Relaxed structures: amorphous Si60N30O10 at 2.614 g/cm³

A learned potential made each cell by melting and quenching, and DFT then relaxed it at 0 K.

A cell of the glass, at a fixed density (30 N, 10 O and 60 Si atoms), relaxed in r2SCAN+rVV10:
100
Lattice="11.2899 0 0 0 11.2899 0 0 0 11.2899" pbc="T T T"
Si 2.035 10.293 0.129
Si 2.322 1.901 0.409
N 1.035 8.584 0.372
Si 4.47 6.134 0.501
N 3.408 4.733 0.615
N 1.281 0.464 0.745
N 3.388 7.476 0.808
Si 7.859 2.441 0.89
Si 5.948 1.19 1.085
N 10.426 4.084 1.196
Si 6.286 10.18 1.311
Si 3.945 10.445 1.464
Si 6.363 5.607 1.719
Si 9.65 10.573 1.945
N 2.856 2.425 2.006
Si 9.922 2.623 2.047
Si 0.119 0.75 2.076
Si 0.862 7.998 2.244
Si 9.797 8.163 2.175
Si 3.16 4.151 2.256
Si 3.108 8.517 2.286
Si 9.797 5.287 2.361
Si 4.054 1.23 2.582
Si 6.193 7.501 3.149
Si 7.667 10.773 3.168
Si 5.284 4.243 3.303
Si 1.893 5.999 3.311
O 0.838 0.882 3.56
Si 8.643 3.413 3.766
Si 3.908 7.346 4.009
O 0.645 3.464 4.249
Si 7.889 8.68 4.219
Si 11.271 4.976 4.343
Si 7.576 1.44 4.434
Si 0.97 1.977 4.758
Si 6.03 5.896 4.774
Si 5.714 2.678 4.95
Si 3.93 1.169 4.977
O 2.463 1.842 5.36
O 1.569 8.528 5.526
N 7.585 5.831 5.637
Si 8.758 4.548 5.811
N 10.378 5.194 5.854
O 10.9 10.46 5.909
O 11.195 1.738 5.959
N 7.569 8.64 5.976
O 10.513 7.817 6.062
Si 3.077 8.112 6.053
Si 0.243 9.027 6.313
Si 4.445 10.763 6.61
Si 7.644 0.777 6.693
Si 10.69 0.508 6.846
Si 4.967 6.015 6.826
Si 7.592 7.105 6.821
Si 6.709 9.97 6.764
Si 10.495 6.475 7.002
N 3.293 6.585 6.951
Si 6.504 3.383 7.097
N 3.409 9.428 7.157
O 9.169 0.714 7.322
N 8.252 3.781 7.315
N 6.519 1.743 7.696
N 5.276 4.495 7.677
N 6.091 7.068 7.706
N 8.95 6.714 7.858
O 0.549 9.11 7.898
N 0.546 6.225 8.074
O 0.262 0.376 8.223
Si 2.291 6.225 8.31
Si 5.141 0.912 8.446
Si 3.271 9.109 8.883
Si 8.874 3.812 8.97
Si 6.113 10.213 9.037
Si 0.567 10.281 9.023
N 2.921 4.766 9.128
Si 4.669 4.684 9.275
N 2.531 7.623 9.33
Si 5.776 7.505 9.351
N 10.489 4.326 9.529
N 4.887 8.994 9.459
Si 8.522 6.661 9.582
Si 11.186 5.89 9.657
N 2.18 10.27 9.688
N 7.906 5.025 9.86
N 4.997 6.191 10.099
N 7.344 7.812 10.089
N 10.076 7.045 10.247
N 10.644 9.914 10.175
Si 9.141 1.839 10.326
N 5.449 3.538 10.308
Si 4.646 1.959 10.564
Si 2.21 4.544 10.698
Si 7.47 9.495 10.695
N 1.165 5.907 10.817
Si 10.872 3.348 10.942
Si 9.353 10.857 10.876
N 1.314 3.107 10.976
Si 2.09 7.377 10.962
Si 6.912 4.282 11.099
Si 10.568 8.433 11.162

A cell of the glass, at a fixed density (30 N, 10 O and 60 Si atoms), relaxed in r2SCAN+rVV10:
100
Lattice="11.2899 0 0 0 11.2899 0 0 0 11.2899" pbc="T T T"
N 8.019 1.863 0.135
Si 7.539 7.588 0.186
Si 7.787 0.178 0.33
N 7.757 5.884 0.332
Si 2.022 7.396 0.434
Si 10.663 0.292 0.456
Si 4.861 0.477 0.542
Si 2.217 5.04 0.59
Si 5.069 2.797 0.827
N 0.468 8.123 0.825
N 8.999 8.302 0.87
Si 1.922 0.643 1.099
N 0.679 10.748 1.117
N 6.337 11.008 1.148
N 9.239 10.961 1.097
O 10.219 5.175 1.213
N 3.451 8.106 1.236
N 6.267 8.093 1.232
N 3.427 11.097 1.278
Si 4.848 7.013 1.379
Si 7.348 2.764 1.513
Si 6.795 5.028 1.476
Si 0.649 9.318 2.067
Si 9.171 9.521 2.113
Si 3.492 9.552 2.138
Si 6.348 9.575 2.136
Si 3.566 3.807 2.324
O 1.504 1.648 2.358
O 10.499 3.134 2.62
Si 10.291 4.749 2.777
N 2.052 9.361 3.044
N 10.595 9.477 3.094
N 4.934 9.612 3.083
N 7.796 9.801 3.089
Si 0.263 2.119 3.311
Si 4.619 5.639 3.353
O 8.962 5.373 3.492
O 10.64 0.856 3.718
Si 6.734 2.027 3.688
O 0.189 5.221 3.806
N 5.247 1.077 3.91
Si 3.835 2.15 4.249
Si 5.053 10.696 4.445
Si 10.807 10.675 4.399
Si 6.218 4.285 4.496
O 0.935 2.859 4.593
Si 7.925 10.725 4.611
N 7.96 1.203 4.672
Si 2.182 9.509 4.767
Si 1.041 4.462 5.02
Si 8.391 5.059 5.031
Si 3.015 5.662 5.174
N 3.542 10.521 5.189
N 1.041 10.766 5.185
O 9.175 3.625 5.368
N 6.462 10.216 5.367
N 9.429 10.296 5.355
Si 2.469 0.602 5.488
Si 8.567 2.215 6.024
Si 4.85 3.295 6.121
Si 2.314 7.659 6.063
O 0.477 4.45 6.546
Si 9.448 9.195 6.698
Si 8.875 6.84 6.756
Si 6.458 9.716 7.011
Si 3.933 5.098 7.313
N 5.849 8.117 7.321
Si 6.784 2.876 7.379
Si 4.146 7.838 7.594
N 8.082 9.706 7.655
Si 2.63 1.062 7.788
N 5.603 10.867 7.918
Si 10.025 1.991 7.991
Si 11.125 4.111 8.043
Si 1.07 7.543 8.041
Si 7.016 7.14 8.242
Si 6.135 4.951 8.31
Si 11.124 9.52 8.372
Si 0.504 0.51 8.529
Si 10.434 6.258 8.481
Si 3.153 3.277 8.645
Si 4.089 10.699 8.807
N 6.984 1.991 8.904
N 3.675 9.031 8.914
Si 6.346 0.418 9.213
Si 8.331 9.465 9.355
Si 2.843 7.616 9.594
Si 8.448 2.444 9.825
N 7.464 8 9.77
N 10.043 9.247 9.784
Si 1.298 3.847 9.976
Si 4.982 3.859 10.011
N 7.664 10.884 10.022
N 4.866 0.248 10.142
O 8.986 3.977 10.232
N 10.128 6.506 10.228
Si 0.873 1.652 10.55
Si 4.132 5.853 10.736
Si 9.302 5.3 11.147
Si 10.343 8.043 11.055

A cell of the glass, at a fixed density (30 N, 10 O and 60 Si atoms), relaxed in r2SCAN+rVV10:
100
Lattice="11.2899 0 0 0 11.2899 0 0 0 11.2899" pbc="T T T"
Si 3.64 10.005 0.09
Si 8.546 1.83 0.163
Si 10.266 0.315 0.558
Si 2.451 0.738 0.583
Si 5.729 10.765 0.651
Si 1.861 8.756 1.04
N 5.529 1.118 1.133
Si 7.418 3.559 1.316
N 5.995 6.8 1.331
Si 10.372 5.989 1.45
Si 3.326 2.753 1.474
Si 1.528 6.526 1.542
Si 0.385 2.659 1.737
Si 9.286 8.097 1.672
Si 6.993 8.148 1.93
N 6.466 9.847 1.982
N 1.874 3.524 2.14
Si 0.664 0.397 2.179
Si 6.002 2.094 2.434
N 4.433 2.81 2.788
Si 6.261 5.857 2.788
Si 10.182 4.06 2.907
Si 0.981 9.564 3.036
N 2.244 6.147 3.103
Si 1.727 4.539 3.519
N 7.022 7.337 3.482
O 4.363 10.74 3.534
Si 6.04 10.66 3.467
N 6.573 1.009 3.682
N 4.877 5.367 3.724
Si 10.212 8.724 3.754
N 4.472 8.051 3.88
N 8.869 3.564 3.998
Si 3.655 6.576 4.037
N 0.144 4.408 4.127
Si 7.913 4.991 4.094
Si 4.328 3.771 4.187
O 2.118 9.413 4.214
Si 3.71 9.511 4.374
O 9.719 10.141 4.459
Si 6.08 8.034 4.675
N 2.755 4.124 4.827
N 6.453 9.705 4.83
O 9.906 1.355 5.193
Si 6.28 1.639 5.233
N 4.998 2.801 5.373
Si 9.066 2.693 5.501
Si 9.932 7.104 5.564
Si 10.883 4.949 5.65
Si 10.12 11.116 5.683
N 3.255 6.613 5.759
Si 7.846 6.183 6.096
N 4.03 9.472 6.087
O 0.436 11.024 6.052
N 5.391 0.534 6.214
N 7.565 2.249 6.204
Si 2.638 5.101 6.232
N 6.393 7.215 6.173
O 9.991 3.755 6.38
Si 5.684 10.161 6.351
O 2.729 1.366 6.643
Si 4.312 1.791 6.65
N 0.927 5.349 6.799
Si 3.267 8.053 6.75
O 9.114 10.684 6.884
Si 1.369 0.56 7.125
Si 0.288 7.115 7.285
N 1.619 8.228 7.292
O 0.288 1.619 7.7
N 3.036 4.308 7.705
Si 5.751 6.969 7.814
Si 7.734 10.367 7.752
Si 6.919 2.149 7.879
N 5.645 5.201 7.908
N 5.158 2.47 8.014
Si 7.391 5.041 8.144
N 4.306 7.829 8.101
O 1.884 10.821 8.261
Si 1.444 4.485 8.39
N 7.309 0.598 8.503
Si 4.557 4.023 8.512
N 7.779 3.441 8.658
Si 1.704 9.255 8.727
Si 0.03 2.733 8.893
N 1.412 5.653 9.628
Si 11.199 6.616 9.606
Si 7.272 6.878 9.646
Si 3.659 8.376 9.625
Si 9.181 3.357 9.748
Si 7.956 9.13 9.705
Si 7.123 0.229 10.197
Si 0.404 8.709 10.487
Si 9.342 5.607 10.629
N 3.866 6.958 10.612
Si 0.594 1.697 10.878
Si 4.345 4.091 10.906
Si 2.619 5.744 10.901
Si 6.055 2.222 11.112
Si 5.426 6.243 11.074
Si 9.706 9.504 11.136

A cell of the glass, at a fixed density (30 N, 10 O and 60 Si atoms), relaxed in r2SCAN+rVV10:
100
Lattice="11.2899 0 0 0 11.2899 0 0 0 11.2899" pbc="T T T"
Si 8.081 8.163 0.051
O 8.925 6.764 0.215
Si 9.421 1.637 0.27
O 2.085 5.659 0.505
Si 2.256 0.012 0.573
Si 3.968 3.187 0.766
Si 4.496 10.702 0.842
Si 7.228 2.206 0.918
Si 1.015 4.501 0.871
Si 2.619 7.068 1.103
O 10.953 5.34 1.163
N 11.14 9.169 1.181
Si 9.747 10.239 1.266
N 4.319 6.706 1.377
N 8.373 9.195 1.384
Si 5.111 5.093 1.497
Si 9.63 6.135 1.54
Si 5.615 7.865 1.529
Si 5.231 1.446 1.769
N 4.96 9.408 1.909
O 8.573 5.057 2.127
Si 10.73 1.474 2.388
Si 2.228 3.325 2.375
Si 1.737 1.047 2.613
N 1.76 7.615 2.583
N 9.889 7.335 2.743
Si 0.12 8.287 2.655
N 9.822 11.252 2.664
N 6.804 7.519 2.853
Si 8.37 8.281 2.873
Si 8.83 4.236 3.515
Si 4.517 9.534 3.592
Si 7.633 2.305 3.759
Si 4.981 4.404 3.806
Si 2.738 7.185 4.029
N 4.385 7.789 4.015
N 11.271 9.323 4.042
Si 5.37 2.163 4.115
Si 10.704 3.107 4.12
Si 2.744 4.852 4.14
N 8.51 9.369 4.2
Si 9.906 10.398 4.17
Si 5.957 7.073 4.326
Si 2.766 11.039 4.528
N 5.751 10.272 4.658
N 6.049 5.407 4.764
Si 7.569 4.694 5.311
Si 1.162 9.447 5.276
Si 7.192 9.521 5.275
Si 9.245 1.824 5.374
N 9.991 0.187 5.533
Si 1.097 3.963 5.522
N 2.083 7.995 5.458
N 6.664 7.882 5.695
Si 4.63 10.692 5.973
Si 2.459 2.229 6.215
Si 5.631 2.207 6.503
O 0.265 5.062 6.461
Si 3.139 8.118 6.819
N 0.357 9.644 6.809
N 4.157 6.719 6.934
N 4.504 9.19 6.87
Si 7.871 2.959 6.958
Si 5.546 7.758 7.013
Si 10.819 11.136 7.05
N 5.22 0.594 7.071
Si 7.95 10.474 7.354
Si 3.975 3.436 7.656
Si 1.216 1.258 7.906
Si 0.401 5.708 7.942
O 11.153 7.241 8.006
Si 3.606 5.679 8.217
Si 0.631 8.676 8.223
N 9.492 10.872 8.152
N 2.298 8.363 8.298
O 1.968 5.621 8.364
Si 6.08 0.041 8.507
O 0.389 2.522 8.546
N 6.486 7.439 8.491
Si 7.748 8.549 8.502
O 10.763 4.894 9.003
Si 8.064 3.373 9.392
N 4.128 6.652 9.625
Si 2.786 0.598 9.654
Si 11.004 3.428 9.665
Si 3.265 8.181 9.73
N 0.125 9.493 9.682
Si 9.827 10.204 9.712
Si 4.12 2.513 9.807
Si 4.497 10.208 9.845
N 8.619 8.908 9.896
Si 6.382 1.841 10.004
Si 5.823 6.633 9.988
N 9.539 2.746 10.211
O 0.767 3.542 10.882
Si 6.691 4.546 11.046
N 2.232 8.185 11.125
N 9.701 11.209 11.118
Si 1.023 9.446 11.233
N 6.403 7.758 11.258

A cell of the glass, at a fixed density (30 N, 10 O and 60 Si atoms), relaxed in r2SCAN+rVV10:
100
Lattice="11.2899 0 0 0 11.2899 0 0 0 11.2899" pbc="T T T"
Si 5.239 6.411 0.136
Si 9.456 7.836 0.177
Si 2.492 2.604 0.423
O 2.291 4.242 0.411
O 1.77 6.673 0.446
Si 8.844 10.81 0.39
Si 1.261 8.219 0.532
O 11.137 4.828 0.712
N 8.589 4.472 1.039
Si 1.324 5.294 1.137
N 10.887 8.099 1.125
N 8.259 7.266 1.285
Si 10.879 0.073 1.486
Si 6.675 8.051 1.46
O 4.404 6.123 1.561
Si 5.62 0.546 1.756
Si 8.268 2.899 1.814
Si 8.239 5.761 2.115
Si 7.343 10.309 2.139
Si 2.338 9.084 2.527
Si 10.738 9.095 2.518
Si 3.277 11.275 2.534
Si 2.639 2.192 2.63
O 6.736 5.391 2.648
O 1.345 5.344 2.764
Si 5.498 6.472 2.79
Si 6.326 2.326 3.129
N 9.527 2.847 3.16
Si 10.902 1.745 3.282
N 1.09 2.702 3.29
N 0.879 8.848 3.443
N 9.213 5.68 3.527
N 9.425 8.542 3.629
N 8.1 10.851 3.666
Si 4.302 3.166 3.992
Si 1.172 4.267 4.014
Si 9.452 4.144 4.335
O 5.071 9.629 4.336
Si 3.772 8.566 4.355
Si 9.48 7.056 4.512
Si 7.159 0.708 4.585
Si 9.114 9.897 4.663
Si 2.518 0.052 4.832
Si 4.47 6.468 4.843
N 11.03 4.437 5.043
Si 0.46 8.766 5.136
Si 0.238 0.485 5.237
N 10.714 10.244 5.228
N 10.961 7.218 5.405
Si 2.867 4.929 5.521
Si 5.326 10.831 5.472
N 8.186 3.925 5.591
Si 4.039 1.595 5.786
N 8.354 6.834 5.844
N 8.177 1.002 6.006
Si 2.446 9.347 6.093
N 8.267 9.621 6.143
Si 0.046 5.714 6.209
Si 7.6 5.379 6.434
N 1.694 5.749 6.614
Si 8.161 2.53 6.759
N 0.53 1.098 6.887
Si 5.618 6.672 6.918
Si 8.188 8.137 6.975
Si 4.249 3.739 7.071
Si 8.207 10.994 7.169
Si 2.12 1.695 7.361
N 6.501 8.136 7.447
Si 5.682 9.686 7.506
N 9.637 2.6 7.67
N 10.439 5.441 7.704
N 6.884 2.375 7.988
N 7.906 4.812 8.049
Si 10.59 1.222 8.123
N 9.465 8.166 8.164
N 6.768 10.882 8.187
N 9.591 11.076 8.224
Si 1.941 5.994 8.304
Si 3.231 9.39 8.291
Si 9.506 4.152 8.353
Si 6.421 3.981 8.522
Si 3.954 7.056 8.623
Si 2.507 3.656 8.694
Si 10.36 6.801 8.782
N 0.759 7.17 8.884
Si 6.348 1.074 9.029
Si 3.109 0.362 9.122
Si 9.981 9.582 9.082
N 4.634 1.203 9.426
Si 1.097 8.804 9.494
O 0.022 1.339 9.582
O 9.781 3.889 9.929
Si 4.162 2.752 10.195
O 4.364 7.067 10.213
N 9.699 6.494 10.378
N 9.158 9.379 10.632
Si 5.947 4.136 10.746
Si 1.095 0.903 10.792
Si 9.777 4.926 11.163
Si 7.252 1.249 11.276

A cell of the glass, at a fixed density (30 N, 10 O and 60 Si atoms), relaxed in r2SCAN+rVV10:
100
Lattice="11.2899 0 0 0 11.2899 0 0 0 11.2899" pbc="T T T"
Si 0.291 7.487 0.018
Si 6.223 0.636 0.106
Si 3.714 6.607 0.149
O 3.95 2.789 0.182
Si 2.364 8.49 0.284
Si 7.289 8.591 0.455
Si 7.022 4.677 0.749
O 10.842 4.364 0.916
Si 3.329 11.212 0.905
O 7.18 1.568 1.02
N 5.105 11.076 1.111
Si 2.666 2.688 1.191
Si 7.988 6.636 1.449
N 2.781 9.712 1.426
Si 10.19 7.351 1.912
N 7.422 9.712 1.923
N 2.872 1.196 1.988
O 8.905 3.116 2.109
N 9.49 0.414 2.227
Si 8.273 1.631 2.201
Si 3.589 5.494 2.236
Si 10.405 3.687 2.32
N 2.704 3.903 2.381
N 10.272 9.018 2.495
Si 5.816 10.126 2.486
O 0.029 2.38 2.615
Si 5.828 4.6 2.725
Si 8.943 10.095 2.713
N 4.811 8.735 2.831
Si 1.629 6.598 3.041
Si 3.174 9.247 3.005
N 0.822 11.045 3.011
Si 10.867 0.912 3.158
N 1.777 8.322 3.4
Si 0.419 9.429 3.447
Si 2.271 0.594 3.476
O 10.444 4.672 3.595
Si 7.109 6.37 3.565
O 7.584 1.494 3.656
Si 5.026 7.363 3.893
Si 10.623 6.302 3.96
Si 2.837 3.408 4.108
N 3.256 10.623 4.089
N 5.934 10.823 4.119
Si 5.125 3.182 4.455
N 8.719 10.363 4.459
Si 7.432 0.183 4.639
N 1.985 1.936 4.563
N 10.735 0.938 4.911
Si 1.941 5.362 5.07
N 11.235 9.416 5.12
Si 4.578 10.617 5.22
Si 8.499 6.659 5.449
Si 10.126 10.688 5.458
Si 0.826 1.573 5.825
Si 0.203 7.814 5.771
N 7.35 0.736 6.237
Si 5.944 1.797 6.223
Si 5.569 4.526 6.336
Si 4.643 8.346 6.304
Si 2.483 7.233 6.44
N 4.52 0.668 6.468
Si 0.383 4.543 6.675
Si 6.447 6.744 6.712
N 1.556 0.362 6.899
N 0.298 2.814 6.937
Si 9.429 5.157 6.986
N 6.567 3.196 7.053
N 9.983 10.991 7.17
Si 9.988 7.354 7.48
Si 8.463 0.543 7.602
Si 3.187 0.55 7.633
Si 4.034 4.702 8.031
Si 0.265 11.102 7.993
Si 7.969 3.523 8.059
Si 1.937 5.694 8.131
N 9.005 2.11 8.176
Si 10.706 2.453 8.442
Si 4.96 9.421 8.493
N 3.446 10.339 8.502
N 3.079 1.882 8.886
N 0.693 9.722 8.913
Si 6.939 6.775 9.029
Si 7.16 10.402 8.989
N 0.235 1.12 9.15
N 4.952 4.029 9.349
Si 10.759 8.516 9.386
O 10.819 3.663 9.559
Si 6.628 4.549 9.746
Si 8.436 8.575 9.66
Si 2.268 9.91 9.725
Si 4.356 2.528 9.913
Si 1.707 1.46 10.016
O 5.557 1.45 10.137
Si 5.371 7.924 10.344
Si 1.706 5.883 10.412
O 7.225 10.971 10.568
N 2.373 0.067 10.754
Si 0.466 4.006 10.888
N 1.409 2.625 11.248
